Relaxed structures from a DFT study of an adlayer of NH2 on Rh(211)

They can include metastable forms and reference structures, such as a clean host or a free molecule. Learned potentials proposed many of the starting structures, and made any amorphous part.

A slab (H38N19Rh72), relaxed in rev-vdW-DF2 with the first 36 atoms held:
129
Lattice="10.4379 0 0 -2.0876 10.227 0 0 0 25" pbc="T T F"
Rh 9.394 0.852 6
Rh 7.307 2.557 6
Rh 5.219 4.261 6
Rh 3.131 5.966 6
Rh 1.044 7.67 6
Rh -1.044 9.375 6
Rh 3.479 0 6.778
Rh 1.392 1.704 6.778
Rh -0.696 3.409 6.778
Rh 7.654 5.114 6.778
Rh 5.567 6.818 6.778
Rh 3.479 8.523 6.778
Rh 5.915 0.852 7.556
Rh 3.827 2.557 7.556
Rh 1.74 4.261 7.556
Rh -0.348 5.966 7.556
Rh 8.002 7.67 7.556
Rh 5.915 9.375 7.556
Rh 0 0 8.334
Rh 8.35 1.704 8.334
Rh 6.263 3.409 8.334
Rh 4.175 5.114 8.334
Rh 2.088 6.818 8.334
Rh 0 8.523 8.334
Rh 2.436 0.852 9.112
Rh 0.348 2.557 9.112
Rh 8.698 4.261 9.112
Rh 6.611 5.966 9.112
Rh 4.523 7.67 9.112
Rh 2.436 9.375 9.112
Rh 6.959 0 9.89
Rh 4.871 1.704 9.89
Rh 2.783 3.409 9.89
Rh 0.696 5.114 9.89
Rh -1.392 6.818 9.89
Rh 6.959 8.523 9.89
Rh 9.387 0.855 10.643
Rh 3.115 5.943 10.634
Rh 1.005 7.672 10.64
Rh 7.273 2.555 10.65
Rh 5.207 4.253 10.651
Rh -1.062 9.359 10.671
Rh 1.371 1.73 11.445
Rh -0.697 3.442 11.434
Rh 7.629 5.119 11.417
Rh 5.541 6.828 11.398
Rh 3.444 8.527 11.391
Rh 1.401 10.208 11.456
Rh 3.82 2.545 12.115
Rh 5.903 0.843 12.246
Rh -0.353 5.976 12.201
Rh 5.913 9.378 12.209
Rh 1.72 4.247 12.344
Rh 7.984 7.67 12.296
Rh 8.41 1.817 12.893
Rh 2.048 6.83 12.867
Rh 0.001 0.035 12.95
Rh 6.253 3.4 13.04
Rh 4.121 5.072 12.961
Rh 0.015 8.532 13.021
Rh 6.517 5.921 13.643
Rh 4.429 7.693 13.611
Rh 2.528 0.837 13.708
Rh 8.771 4.347 13.706
Rh 0.493 2.618 14.154
H 4.159 2.761 14.247
Rh 2.483 9.406 14.286
Rh 7.103 0.066 14.539
N 8.294 1.62 14.846
N 3.758 1.99 14.836
N 1.653 6.492 14.799
N 7.794 9.685 14.827
Rh 6.588 8.146 14.919
N -0.296 8.354 15.037
N 5.991 3.098 15.118
Rh 2.65 3.993 15.131
H 2.584 6.133 15.055
Rh 8.931 6.711 15.052
H 9.244 1.587 15.235
H 1.611 7.433 15.189
H 7.797 2.364 15.325
H 8.528 9.173 15.32
H -0.453 9.329 15.32
N 1.386 1.187 15.356
H 5.252 3.773 15.371
N 3.657 8.108 15.421
H 9.477 0.135 15.474
Rh 0.48 5.051 15.492
N 5.898 6.331 15.536
H 6.808 3.494 15.587
N 8.209 4.879 15.61
H 0.67 0.564 15.722
H 3.204 2.294 15.662
H 0.454 8.087 15.673
H 4.896 6.095 15.812
Rh 5.275 1.308 15.89
H 7.232 4.988 15.867
H 3.207 7.342 15.934
N -0.158 3.206 16.086
H 4.376 8.461 16.066
H 1.77 1.716 16.181
N 1.995 9.941 16.283
H 9.319 2.987 16.363
H 8.743 4.615 16.444
N 3.71 5.215 16.426
H 6.473 6.203 16.382
H 3.115 0.001 16.463
N 6.887 0.382 16.611
H 0.486 2.82 16.792
H 7.624 0.972 17.018
N 2.352 3.081 17.048
H 4.314 4.621 17.015
N 6.353 8.509 16.951
H 2.277 9.251 16.987
H 2.955 5.506 17.079
N 8.694 7.01 17.091
H 6.869 9.373 17.188
H 4.785 9.755 17.19
H -1.353 7.934 17.328
H 3.302 2.92 17.447
N 1.01 5.673 17.367
H 6.949 7.774 17.374
H -1.094 6.359 17.544
H 0.895 6.688 17.481
N 5.097 2.417 17.633
H 1.975 3.862 17.603
H 5.961 2.966 17.746
H 0.401 5.257 18.085
H 5.127 1.753 18.419
